Relaxed structures: P-3m1 HfS2(0001) on 6H SiC(10-10)

8 cells of HfS2(0001) on 2 of SiC(10-10), with [1-100] along [1-210]; the film is strained by +3.9% and −2.2% in the plane and −0.2% along its normal. The learned potential PET-MAD placed the film on the substrate, for up to three pairs of terminations. DFT then relaxed up to 6 Å on each side of the interface, with the rest of the substrate held and the rest of the film rigid, and the same atoms of each slab alone.

The interface (84 C, 32 Hf, 64 S and 84 Si atoms), relaxed in r2SCAN+rVV10:
264
Lattice="6.1485 0 0 0 15.0858 0 0 0 53.76" pbc="T T F"
C 1.539 1.813 6.692
C 4.613 1.813 6.692
Si 1.536 0.103 6.763
Si 4.611 0.103 6.763
Si 0 2.552 7.334
Si 3.075 2.552 7.334
C 0.001 14.342 7.345
C 3.075 14.342 7.345
Si 3.072 12.49 7.443
Si 6.147 12.49 7.443
C 3.072 4.348 7.568
C 6.146 4.348 7.568
Si 1.535 5.103 8.181
Si 4.609 5.103 8.181
C 1.536 11.892 8.314
C 4.61 11.892 8.314
C 1.534 6.904 8.435
C 4.608 6.904 8.435
Si 1.535 10.034 8.455
Si 4.609 10.034 8.455
Si 0.001 0.03 9.227
Si 3.075 0.03 9.227
C 0.002 1.878 9.216
C 3.076 1.878 9.216
Si 3.071 7.5 9.153
Si 6.146 7.5 9.153
C 3.072 9.418 9.226
C 6.146 9.418 9.226
Si 1.538 2.534 10.072
Si 4.612 2.534 10.072
C 1.538 4.403 10.096
C 4.612 4.403 10.096
Si 1.536 12.566 10.113
Si 4.611 12.566 10.113
C 1.538 14.433 10.068
C 4.612 14.433 10.068
Si 0 5.029 10.956
Si 3.074 5.029 10.956
C 3.073 6.921 11
C 6.148 6.921 11
Si 3.073 10.047 11.02
Si 6.147 10.047 11.02
C -0.001 11.932 10.974
C 3.074 11.932 10.974
Si 1.537 0.019 11.871
Si 4.612 0.019 11.871
C 1.537 1.891 11.867
C 4.612 1.891 11.867
Si 1.536 7.52 11.861
Si 4.61 7.52 11.861
C 1.536 9.431 11.869
C 4.61 9.431 11.869
Si 0 2.519 12.753
Si 3.074 2.519 12.753
C 0 4.405 12.753
C 3.074 4.405 12.753
Si 0 12.574 12.753
Si 3.074 12.574 12.753
C 0 14.459 12.753
C 3.074 14.459 12.753
Si 1.537 5.031 13.641
Si 4.611 5.031 13.641
C 1.537 6.916 13.641
C 4.611 6.916 13.641
Si 1.537 10.062 13.641
Si 4.611 10.062 13.641
C 1.537 11.948 13.641
C 4.611 11.948 13.641
Si 0 0.004 14.528
Si 3.074 0.004 14.528
C 0 1.895 14.528
C 3.074 1.895 14.528
Si 0 7.547 14.528
Si 3.074 7.547 14.528
C 0 9.438 14.528
C 3.074 9.438 14.528
Si 1.537 2.519 15.416
Si 4.611 2.519 15.416
C 1.537 4.405 15.416
C 4.611 4.405 15.416
Si 1.537 12.574 15.416
Si 4.611 12.574 15.416
C 1.537 14.459 15.416
C 4.611 14.459 15.416
Si 0 5.031 16.303
Si 3.074 5.031 16.303
C 0 6.916 16.303
C 3.074 6.916 16.303
Si 0 10.062 16.303
Si 3.074 10.062 16.303
C 0 11.948 16.303
C 3.074 11.948 16.303
Si 1.537 0.004 17.191
Si 4.611 0.004 17.191
C 1.537 1.895 17.191
C 4.611 1.895 17.191
Si 1.537 7.547 17.191
Si 4.611 7.547 17.191
C 1.537 9.438 17.191
C 4.611 9.438 17.191
Si 0 2.519 18.078
Si 3.074 2.519 18.078
C 0 4.405 18.078
C 3.074 4.405 18.078
Si 0 12.574 18.078
Si 3.074 12.574 18.078
C 0 14.459 18.078
C 3.074 14.459 18.078
Si 1.537 5.031 18.966
Si 4.611 5.031 18.966
C 1.537 6.916 18.966
C 4.611 6.916 18.966
Si 1.537 10.062 18.966
Si 4.611 10.062 18.966
C 1.537 11.948 18.966
C 4.611 11.948 18.966
Si 0.002 7.549 19.847
Si 3.077 7.554 19.843
C 6.147 9.431 19.828
C 3.075 1.888 19.867
C 6.145 1.885 19.853
C 3.078 9.436 19.855
Si 3.071 15.067 19.864
Si 6.147 15.065 19.863
Si 1.526 2.508 20.721
Si 4.619 2.513 20.729
C 1.536 14.478 20.735
C 4.609 14.482 20.74
C 1.52 4.391 20.763
C 4.606 4.396 20.764
Si 1.534 12.592 20.761
Si 4.61 12.597 20.759
Si 3.056 5.023 21.619
C 0.007 6.889 21.638
C 3.086 6.899 21.626
Si 0.005 10.095 21.589
Si 3.081 10.083 21.638
C 3.074 11.957 21.631
C 6.143 11.966 21.623
Si 6.137 5.016 21.658
C 1.509 9.423 22.445
C 1.515 1.878 22.521
Si 1.552 7.556 22.479
Si 4.624 7.571 22.472
C 4.658 9.435 22.487
C 4.639 1.882 22.551
Si 1.526 15.048 22.572
Si 4.615 15.055 22.585
Si 3.067 2.509 23.21
C 3.069 14.486 23.329
Si 0.018 2.47 23.416
C 3.031 4.353 23.44
C 6.145 14.503 23.356
C 6.107 4.348 23.51
Si 3.069 12.66 23.501
Si 6.143 12.687 23.503
C 1.517 11.928 24.135
Si 1.562 10.124 24.208
C 4.616 11.944 24.175
Si 4.54 5.032 24.254
C 1.58 6.868 24.27
C 4.622 6.881 24.281
Si 4.596 10.138 24.275
Si 1.511 4.969 24.438
C 3.064 9.441 24.864
Si 0.043 7.54 25.016
Si 3.096 7.716 24.964
C 0.036 9.406 25.158
S 0.46 2.177 25.883
S 3.661 0.264 26.247
S 3.928 4.48 26.418
S 0.543 13.511 26.465
S 3.647 11.659 26.753
S 0.324 6.495 26.946
S 0.425 9.804 26.928
Hf 1.455 4.176 27.201
S 3.528 7.888 27.194
Hf 4.639 2.165 27.599
Hf 1.62 0.322 27.682
Hf 4.648 13.691 27.931
Hf 1.568 11.938 28.114
Hf 4.495 10.119 28.447
Hf 4.543 6.005 28.583
Hf 1.45 8.03 28.654
S 2.508 2.448 28.789
S 5.777 3.942 29.085
S 5.688 0.569 29.162
S 2.546 13.858 29.398
S 2.292 5.803 29.478
S 5.638 11.962 29.602
S 2.38 10.031 29.759
S 5.432 7.995 29.862
S 3.315 0.462 32.599
S 0.241 2.348 32.599
S 3.315 4.233 32.599
S 0.241 6.119 32.599
S 3.315 8.005 32.599
S 0.241 9.89 32.599
S 3.315 11.776 32.599
S 0.241 13.662 32.599
Hf 1.241 0.463 34.023
Hf 4.315 2.349 34.023
Hf 1.241 4.234 34.023
Hf 4.315 6.12 34.023
Hf 1.241 8.006 34.023
Hf 4.315 9.892 34.023
Hf 1.241 11.777 34.023
Hf 4.315 13.663 34.023
S 5.311 0.463 35.446
S 2.236 2.349 35.446
S 5.311 4.234 35.446
S 2.236 6.12 35.446
S 5.311 8.006 35.446
S 2.236 9.891 35.446
S 5.311 11.777 35.446
S 2.236 13.663 35.446
S 3.315 0.462 38.474
S 0.241 2.348 38.474
S 3.315 4.233 38.474
S 0.241 6.119 38.474
S 3.315 8.005 38.474
S 0.241 9.89 38.474
S 3.315 11.776 38.474
S 0.241 13.662 38.474
Hf 1.241 0.463 39.898
Hf 4.315 2.349 39.898
Hf 1.241 4.234 39.898
Hf 4.315 6.12 39.898
Hf 1.241 8.006 39.898
Hf 4.315 9.892 39.898
Hf 1.241 11.777 39.898
Hf 4.315 13.663 39.898
S 5.311 0.463 41.321
S 2.236 2.349 41.321
S 5.311 4.234 41.321
S 2.236 6.12 41.321
S 5.311 8.006 41.321
S 2.236 9.891 41.321
S 5.311 11.777 41.321
S 2.236 13.663 41.321
S 3.21 0.457 44.328
S 0.136 2.343 44.328
S 3.21 4.229 44.328
S 0.136 6.114 44.328
S 3.21 8 44.328
S 0.136 9.886 44.328
S 3.21 11.771 44.328
S 0.136 13.657 44.328
Hf 1.134 0.453 45.749
Hf 4.209 2.338 45.749
Hf 1.134 4.224 45.749
Hf 4.209 6.11 45.749
Hf 1.134 7.996 45.749
Hf 4.209 9.881 45.749
Hf 1.134 11.767 45.749
Hf 4.209 13.653 45.749
S 5.205 0.459 47.172
S 2.13 2.345 47.172
S 5.205 4.23 47.172
S 2.13 6.116 47.172
S 5.205 8.002 47.172
S 2.13 9.888 47.172
S 5.205 11.773 47.172
S 2.13 13.659 47.172

The strained slab of P-3m1 HfS2(0001) alone (32 Hf and 64 S atoms), relaxed in r2SCAN+rVV10:
96
Lattice="6.1485 0 0 0 15.0858 0 0 0 33.6" pbc="T T F"
S 3.378 0.469 6.595
S 0.304 2.357 6.595
S 3.376 4.241 6.594
S 0.303 6.125 6.593
S 3.377 8.012 6.593
S 0.304 9.899 6.595
S 3.377 11.784 6.597
S 0.303 13.669 6.596
Hf 1.298 0.468 8.014
Hf 4.373 2.357 8.015
Hf 1.3 4.24 8.02
Hf 4.374 6.127 8.012
Hf 1.299 8.01 8.016
Hf 4.374 9.899 8.014
Hf 1.302 11.781 8.022
Hf 4.375 13.671 8.019
S 5.37 0.472 9.436
S 2.295 2.356 9.436
S 5.368 4.243 9.436
S 2.297 6.129 9.436
S 5.37 8.013 9.435
S 2.296 9.898 9.436
S 5.369 11.784 9.437
S 2.296 13.673 9.437
S 3.241 0.464 12.434
S 0.167 2.349 12.434
S 3.241 4.235 12.434
S 0.167 6.121 12.434
S 3.241 8.006 12.434
S 0.167 9.892 12.434
S 3.241 11.778 12.434
S 0.167 13.664 12.434
Hf 1.168 0.465 13.857
Hf 4.242 2.35 13.857
Hf 1.168 4.236 13.857
Hf 4.242 6.122 13.857
Hf 1.168 8.008 13.857
Hf 4.242 9.893 13.857
Hf 1.168 11.779 13.857
Hf 4.242 13.665 13.857
S 5.237 0.464 15.28
S 2.163 2.35 15.28
S 5.237 4.236 15.28
S 2.163 6.122 15.28
S 5.237 8.007 15.28
S 2.163 9.893 15.28
S 5.237 11.779 15.28
S 2.163 13.665 15.28
S 3.241 0.464 18.309
S 0.167 2.349 18.309
S 3.241 4.235 18.309
S 0.167 6.121 18.309
S 3.241 8.006 18.309
S 0.167 9.892 18.309
S 3.241 11.778 18.309
S 0.167 13.664 18.309
Hf 1.168 0.465 19.732
Hf 4.242 2.35 19.732
Hf 1.168 4.236 19.732
Hf 4.242 6.122 19.732
Hf 1.168 8.008 19.732
Hf 4.242 9.893 19.732
Hf 1.168 11.779 19.732
Hf 4.242 13.665 19.732
S 5.237 0.464 21.155
S 2.163 2.35 21.155
S 5.237 4.236 21.155
S 2.163 6.122 21.155
S 5.237 8.007 21.155
S 2.163 9.893 21.155
S 5.237 11.779 21.155
S 2.163 13.665 21.155
S 3.136 0.459 24.163
S 0.062 2.345 24.163
S 3.136 4.23 24.163
S 0.062 6.116 24.163
S 3.136 8.002 24.163
S 0.062 9.887 24.163
S 3.136 11.773 24.163
S 0.062 13.659 24.163
Hf 1.061 0.454 25.584
Hf 4.135 2.34 25.584
Hf 1.061 4.226 25.584
Hf 4.135 6.112 25.584
Hf 1.061 7.997 25.584
Hf 4.135 9.883 25.584
Hf 1.061 11.769 25.584
Hf 4.135 13.655 25.584
S 5.131 0.461 27.007
S 2.057 2.346 27.007
S 5.131 4.232 27.007
S 2.057 6.118 27.007
S 5.131 8.004 27.007
S 2.057 9.889 27.007
S 5.131 11.775 27.007
S 2.057 13.661 27.007

The interface (84 C, 32 Hf, 64 S and 84 Si atoms), relaxed in r2SCAN+rVV10:
264
Lattice="6.1485 0 0 0 15.0858 0 0 0 53.76" pbc="T T F"
Si 1.538 5.045 6.755
Si 4.612 5.045 6.755
C 1.537 11.921 6.777
C 4.611 11.921 6.777
C 1.533 6.829 6.894
C 4.607 6.829 6.894
Si 1.532 10.199 7.024
Si 4.606 10.199 7.024
Si 3.07 7.479 7.577
Si 6.144 7.479 7.577
C 3.069 9.378 7.61
C 6.144 9.378 7.61
C 0.001 1.846 7.789
C 3.075 1.846 7.789
Si 3.073 0.132 7.915
Si 6.147 0.132 7.915
Si 1.537 2.516 8.489
Si 4.612 2.516 8.489
Si 1.536 12.536 8.486
Si 4.611 12.536 8.486
C 1.537 14.413 8.517
C 4.611 14.413 8.517
C 1.538 4.379 8.557
C 4.613 4.379 8.557
Si 0.001 5.031 9.422
Si 3.075 5.031 9.422
C 3.073 6.912 9.434
C 6.147 6.912 9.434
Si 3.073 10.065 9.449
Si 6.147 10.065 9.449
C 3.073 11.944 9.427
C 6.148 11.944 9.427
Si 1.537 0.032 10.347
Si 4.611 0.032 10.347
C 1.537 1.903 10.336
C 4.611 1.903 10.336
Si 1.535 7.527 10.304
Si 4.609 7.527 10.304
C 1.536 9.428 10.307
C 4.61 9.428 10.307
Si -0.001 2.523 11.2
Si 3.074 2.523 11.2
C 0.001 4.409 11.206
C 3.075 4.409 11.206
Si 0 12.567 11.198
Si 3.074 12.567 11.198
C 0 14.45 11.197
C 3.074 14.45 11.197
Si 1.537 5.031 12.089
Si 4.611 5.031 12.089
C 1.537 6.916 12.089
C 4.611 6.916 12.089
Si 1.537 10.062 12.089
Si 4.611 10.062 12.089
C 1.537 11.948 12.089
C 4.611 11.948 12.089
Si 0 0.004 12.977
Si 3.074 0.004 12.977
C 0 1.895 12.977
C 3.074 1.895 12.977
Si 0 7.547 12.977
Si 3.074 7.547 12.977
C 0 9.438 12.977
C 3.074 9.438 12.977
Si 1.537 2.519 13.864
Si 4.611 2.519 13.864
C 1.537 4.405 13.864
C 4.611 4.405 13.864
Si 1.537 12.574 13.864
Si 4.611 12.574 13.864
C 1.537 14.459 13.864
C 4.611 14.459 13.864
Si 0 5.031 14.752
Si 3.074 5.031 14.752
C 0 6.916 14.752
C 3.074 6.916 14.752
Si 0 10.062 14.752
Si 3.074 10.062 14.752
C 0 11.948 14.752
C 3.074 11.948 14.752
Si 1.537 0.004 15.639
Si 4.611 0.004 15.639
C 1.537 1.895 15.639
C 4.611 1.895 15.639
Si 1.537 7.547 15.639
Si 4.611 7.547 15.639
C 1.537 9.438 15.639
C 4.611 9.438 15.639
Si 0 2.519 16.527
Si 3.074 2.519 16.527
C 0 4.405 16.527
C 3.074 4.405 16.527
Si 0 12.574 16.527
Si 3.074 12.574 16.527
C 0 14.459 16.527
C 3.074 14.459 16.527
Si 1.537 5.031 17.414
Si 4.611 5.031 17.414
C 1.537 6.916 17.414
C 4.611 6.916 17.414
Si 1.537 10.062 17.414
Si 4.611 10.062 17.414
C 1.537 11.948 17.414
C 4.611 11.948 17.414
Si 0 0.004 18.302
Si 3.074 0.004 18.302
C 0 1.895 18.302
C 3.074 1.895 18.302
Si 0 7.547 18.302
Si 3.074 7.547 18.302
C 0 9.438 18.302
C 3.074 9.438 18.302
Si 1.537 2.519 19.189
Si 4.611 2.519 19.189
C 1.537 4.405 19.189
C 4.611 4.405 19.189
Si 1.537 12.574 19.189
Si 4.611 12.574 19.189
C 1.537 14.459 19.189
C 4.611 14.459 19.189
Si 3.077 5.033 20.02
Si 6.147 5.026 20.104
C 3.075 6.915 20.086
C 6.147 6.907 20.099
Si 0 10.066 20.07
Si 3.075 10.066 20.068
C 3.076 11.948 20.079
C 0.002 11.957 20.066
Si 1.538 7.585 20.939
Si 4.609 7.578 20.949
C 4.612 9.448 20.946
C 1.537 9.45 20.938
C 1.512 1.885 20.986
C 4.607 1.881 20.993
Si 1.539 15.072 20.986
Si 4.61 15.067 20.979
C 3.082 4.39 21.724
Si 3.052 2.491 21.846
Si 0.026 12.557 21.835
Si 6.132 2.526 21.89
Si 3.079 12.541 21.866
C 3.08 14.419 21.882
C 0 14.469 21.891
C 0 4.407 21.956
Si 1.626 5.039 22.712
C 1.549 11.912 22.728
C 4.628 11.913 22.71
Si 4.528 5.009 22.751
C 1.544 6.891 22.772
C 4.601 6.869 22.805
Si 1.542 10.047 22.765
Si 4.617 10.043 22.775
Si 0.001 7.667 23.413
Si 3.072 7.692 23.422
C 0.004 9.387 23.494
C 3.076 9.407 23.498
C 3.009 1.71 23.648
Si 6.112 0.03 23.688
Si 3.115 14.947 23.701
C 6.099 1.983 23.757
C 2.349 4.261 24.231
C 3.751 4.209 24.295
Si 5.059 12.61 24.359
Si 4.441 2.482 24.509
Si 1.573 2.613 24.475
Si 1.274 12.487 24.519
C 1.503 14.403 24.47
C 4.658 14.386 24.621
S 4.256 11.781 26.172
S 1.376 14.577 26.261
S 1.152 9.957 26.453
S 4.358 1.554 26.557
S 1.309 2.95 26.743
S 1.298 6.551 26.746
S 4.357 8.321 26.683
S 4.438 4.829 26.885
Hf 5.065 14.201 27.013
Hf 1.989 12.175 27.243
Hf 5.355 10.222 28.02
Hf 2.308 8.515 28.136
Hf 2.29 1.135 28.196
Hf 2.37 4.901 28.282
Hf 5.402 6.649 28.287
Hf 5.426 3.034 28.367
S 0.059 12.507 28.729
S 3.278 14.031 28.772
S 0.087 0.753 29.147
S 3.179 10.632 29.158
S 0.223 8.613 29.616
S 3.288 2.852 29.666
S 0.291 4.826 29.746
S 3.286 6.718 29.702
S 4.242 1.027 32.537
S 1.167 2.913 32.537
S 4.242 4.799 32.537
S 1.167 6.684 32.537
S 4.242 8.57 32.537
S 1.167 10.456 32.537
S 4.242 12.342 32.537
S 1.167 14.227 32.537
Hf 2.168 1.028 33.96
Hf 5.242 2.914 33.96
Hf 2.168 4.8 33.96
Hf 5.242 6.686 33.96
Hf 2.168 8.571 33.96
Hf 5.242 10.457 33.96
Hf 2.168 12.343 33.96
Hf 5.242 14.229 33.96
S 0.089 1.028 35.383
S 3.163 2.914 35.383
S 0.089 4.8 35.383
S 3.163 6.685 35.383
S 0.089 8.571 35.383
S 3.163 10.457 35.383
S 0.089 12.342 35.383
S 3.163 14.228 35.383
S 4.242 1.027 38.412
S 1.167 2.913 38.412
S 4.242 4.799 38.412
S 1.167 6.684 38.412
S 4.242 8.57 38.412
S 1.167 10.456 38.412
S 4.242 12.342 38.412
S 1.167 14.227 38.412
Hf 2.168 1.028 39.835
Hf 5.242 2.914 39.835
Hf 2.168 4.8 39.835
Hf 5.242 6.686 39.835
Hf 2.168 8.571 39.835
Hf 5.242 10.457 39.835
Hf 2.168 12.343 39.835
Hf 5.242 14.229 39.835
S 0.089 1.028 41.258
S 3.163 2.914 41.258
S 0.089 4.8 41.258
S 3.163 6.685 41.258
S 0.089 8.571 41.258
S 3.163 10.457 41.258
S 0.089 12.342 41.258
S 3.163 14.228 41.258
S 4.136 1.022 44.266
S 1.062 2.908 44.266
S 4.136 4.794 44.266
S 1.062 6.68 44.266
S 4.136 8.565 44.266
S 1.062 10.451 44.266
S 4.136 12.337 44.266
S 1.062 14.223 44.266
Hf 2.061 1.018 45.687
Hf 5.135 2.904 45.687
Hf 2.061 4.79 45.687
Hf 5.135 6.675 45.687
Hf 2.061 8.561 45.687
Hf 5.135 10.447 45.687
Hf 2.061 12.332 45.687
Hf 5.135 14.218 45.687
S 6.131 1.024 47.11
S 3.057 2.91 47.11
S 6.131 4.796 47.11
S 3.057 6.681 47.11
S 6.131 8.567 47.11
S 3.057 10.453 47.11
S 6.131 12.339 47.11
S 3.057 14.224 47.11

The interface (84 C, 32 Hf, 64 S and 84 Si atoms), relaxed in r2SCAN+rVV10:
264
Lattice="6.1485 0 0 0 15.0858 0 0 0 56" pbc="T T F"
Si 3.066 12.787 7.418
Si 6.14 12.787 7.418
C 1.531 11.799 7.993
C 4.605 11.799 7.993
Si 1.53 9.98 8.239
Si 4.604 9.98 8.239
C 1.536 5.955 8.739
C 4.61 5.955 8.739
C 3.067 9.108 8.711
C 6.142 9.108 8.711
Si 0.001 0.016 8.946
Si 3.075 0.016 8.946
C 3.073 1.814 8.945
C 6.147 1.814 8.945
Si 3.071 7.008 8.968
Si 6.146 7.008 8.968
Si 1.535 2.582 9.549
Si 4.609 2.582 9.549
C 1.535 4.7 9.661
C 4.61 4.7 9.661
Si 1.537 12.525 9.832
Si 4.611 12.525 9.832
C 1.538 14.396 9.773
C 4.612 14.396 9.773
Si 3.073 5.052 10.747
Si 6.147 5.052 10.747
Si 3.074 9.995 10.708
Si 6.148 9.995 10.708
C 0 11.881 10.672
C 3.074 11.881 10.672
C 0.001 6.914 10.824
C 3.075 6.914 10.824
Si 1.538 0.061 11.545
Si 4.612 0.061 11.545
C 1.538 1.963 11.5
C 4.612 1.963 11.5
Si 1.537 7.526 11.621
Si 4.611 7.526 11.621
C 1.537 9.413 11.561
C 4.611 9.413 11.561
Si 0 2.513 12.427
Si 3.074 2.513 12.427
C 0.001 14.475 12.435
C 3.075 14.475 12.435
C 0 4.388 12.481
C 3.074 4.388 12.481
Si 0 12.585 12.473
Si 3.074 12.585 12.473
Si 1.537 5.031 13.356
Si 4.611 5.031 13.356
C 1.537 6.916 13.356
C 4.611 6.916 13.356
Si 1.537 10.062 13.356
Si 4.611 10.062 13.356
C 1.537 11.948 13.356
C 4.611 11.948 13.356
Si 0 0.004 14.243
Si 3.074 0.004 14.243
C 0 1.895 14.243
C 3.074 1.895 14.243
Si 0 7.547 14.243
Si 3.074 7.547 14.243
C 0 9.438 14.243
C 3.074 9.438 14.243
Si 1.537 2.519 15.13
Si 4.611 2.519 15.13
C 1.537 4.405 15.13
C 4.611 4.405 15.13
Si 1.537 12.574 15.13
Si 4.611 12.574 15.13
C 1.537 14.459 15.13
C 4.611 14.459 15.13
Si 0 5.031 16.018
Si 3.074 5.031 16.018
C 0 6.916 16.018
C 3.074 6.916 16.018
Si 0 10.062 16.018
Si 3.074 10.062 16.018
C 0 11.948 16.018
C 3.074 11.948 16.018
Si 1.537 0.004 16.905
Si 4.611 0.004 16.905
C 1.537 1.895 16.905
C 4.611 1.895 16.905
Si 1.537 7.547 16.905
Si 4.611 7.547 16.905
C 1.537 9.438 16.905
C 4.611 9.438 16.905
Si 0 2.519 17.793
Si 3.074 2.519 17.793
C 0 4.405 17.793
C 3.074 4.405 17.793
Si 0 12.574 17.793
Si 3.074 12.574 17.793
C 0 14.459 17.793
C 3.074 14.459 17.793
Si 1.537 5.031 18.68
Si 4.611 5.031 18.68
C 1.537 6.916 18.68
C 4.611 6.916 18.68
Si 1.537 10.062 18.68
Si 4.611 10.062 18.68
C 1.537 11.948 18.68
C 4.611 11.948 18.68
Si 0 0.004 19.568
Si 3.074 0.004 19.568
C 0 1.895 19.568
C 3.074 1.895 19.568
Si 0 7.547 19.568
Si 3.074 7.547 19.568
C 0 9.438 19.568
C 3.074 9.438 19.568
Si 1.537 2.519 20.455
Si 4.611 2.519 20.455
C 1.537 4.405 20.455
C 4.611 4.405 20.455
Si 1.537 12.574 20.455
Si 4.611 12.574 20.455
C 1.537 14.459 20.455
C 4.611 14.459 20.455
Si 0.003 5.011 21.338
Si 3.078 5.013 21.333
C 0.002 6.911 21.345
C 3.078 6.913 21.351
Si -0.001 10.071 21.386
Si 3.077 10.067 21.386
C 0 11.946 21.383
C 3.073 11.941 21.378
Si 1.53 0.033 22.175
Si 4.611 0.04 22.171
C 1.525 1.896 22.234
C 4.605 1.902 22.233
Si 1.537 7.538 22.242
Si 4.619 7.544 22.246
C 1.536 9.464 22.287
C 4.615 9.469 22.293
C 3.074 14.528 22.956
C 6.141 14.538 22.979
Si 3.059 2.428 23.144
C 0.017 4.314 23.104
C 3.089 4.316 23.088
Si 3.077 12.668 23.133
Si 6.139 12.675 23.142
Si 6.141 2.43 23.161
Si 1.564 4.945 23.932
Si 4.626 4.944 23.921
C 1.542 6.809 23.97
C 4.624 6.802 23.969
Si 1.54 9.69 24.186
Si 4.612 9.757 24.2
C 4.605 12.544 24.193
C 1.536 12.586 24.184
Si 3.074 14.803 24.805
Si 0.005 7.364 24.915
Si 3.085 7.359 24.911
C 3.08 9.194 24.913
C 6.146 9.189 24.92
Si 6.135 14.804 24.856
C 3.033 1.688 24.98
C 6.115 1.704 25.039
C 1.534 13.746 25.016
C 4.604 13.725 25.039
C 4.627 4.335 25.722
C 1.604 4.351 25.717
Si 4.542 2.446 25.761
Si 1.527 2.413 25.973
Si 0.05 5.197 26.332
Si 3.122 5.335 26.289
S 0.543 15.028 27.875
S 3.974 2.14 27.991
S 3.729 13.278 28.005
S 0.628 11.402 28.085
S 3.681 9.537 28.207
S 0.411 4.326 28.367
S 3.549 5.796 28.422
S 0.602 7.698 28.405
Hf 1.541 2.011 28.881
Hf 4.718 0.024 29.48
Hf 4.708 11.489 29.528
Hf 1.663 13.318 29.453
Hf 1.619 9.696 29.66
Hf 4.694 7.927 29.797
Hf 4.608 3.89 29.926
Hf 1.526 5.984 30.034
S 2.562 0.298 30.632
S 5.816 1.934 30.776
S 2.4 3.754 30.916
S 5.73 13.384 30.939
S 2.632 11.577 31.007
S 5.687 9.73 31.144
S 5.509 5.856 31.242
S 2.609 7.851 31.228
S 0.434 0.225 34.064
S 3.508 2.111 34.064
S 0.434 3.997 34.064
S 3.508 5.882 34.064
S 0.434 7.768 34.064
S 3.508 9.654 34.064
S 0.434 11.539 34.064
S 3.508 13.425 34.064
Hf 4.509 0.226 35.487
Hf 1.435 2.112 35.487
Hf 4.509 3.998 35.487
Hf 1.435 5.883 35.487
Hf 4.509 7.769 35.487
Hf 1.435 9.655 35.487
Hf 4.509 11.541 35.487
Hf 1.435 13.426 35.487
S 2.43 0.226 36.91
S 5.504 2.112 36.91
S 2.43 3.997 36.91
S 5.504 5.883 36.91
S 2.43 7.769 36.91
S 5.504 9.655 36.91
S 2.43 11.54 36.91
S 5.504 13.426 36.91
S 0.434 0.225 39.939
S 3.508 2.111 39.939
S 0.434 3.997 39.939
S 3.508 5.882 39.939
S 0.434 7.768 39.939
S 3.508 9.654 39.939
S 0.434 11.539 39.939
S 3.508 13.425 39.939
Hf 4.509 0.226 41.362
Hf 1.435 2.112 41.362
Hf 4.509 3.998 41.362
Hf 1.435 5.883 41.362
Hf 4.509 7.769 41.362
Hf 1.435 9.655 41.362
Hf 4.509 11.541 41.362
Hf 1.435 13.426 41.362
S 2.43 0.226 42.785
S 5.504 2.112 42.785
S 2.43 3.997 42.785
S 5.504 5.883 42.785
S 2.43 7.769 42.785
S 5.504 9.655 42.785
S 2.43 11.54 42.785
S 5.504 13.426 42.785
S 0.329 0.22 45.793
S 3.403 2.106 45.793
S 0.329 3.992 45.793
S 3.403 5.878 45.793
S 0.329 7.763 45.793
S 3.403 9.649 45.793
S 0.329 11.535 45.793
S 3.403 13.42 45.793
Hf 4.402 0.216 47.214
Hf 1.328 2.102 47.214
Hf 4.402 3.987 47.214
Hf 1.328 5.873 47.214
Hf 4.402 7.759 47.214
Hf 1.328 9.645 47.214
Hf 4.402 11.53 47.214
Hf 1.328 13.416 47.214
S 2.324 0.222 48.636
S 5.398 2.108 48.636
S 2.324 3.994 48.636
S 5.398 5.879 48.636
S 2.324 7.765 48.636
S 5.398 9.651 48.636
S 2.324 11.537 48.636
S 5.398 13.422 48.636
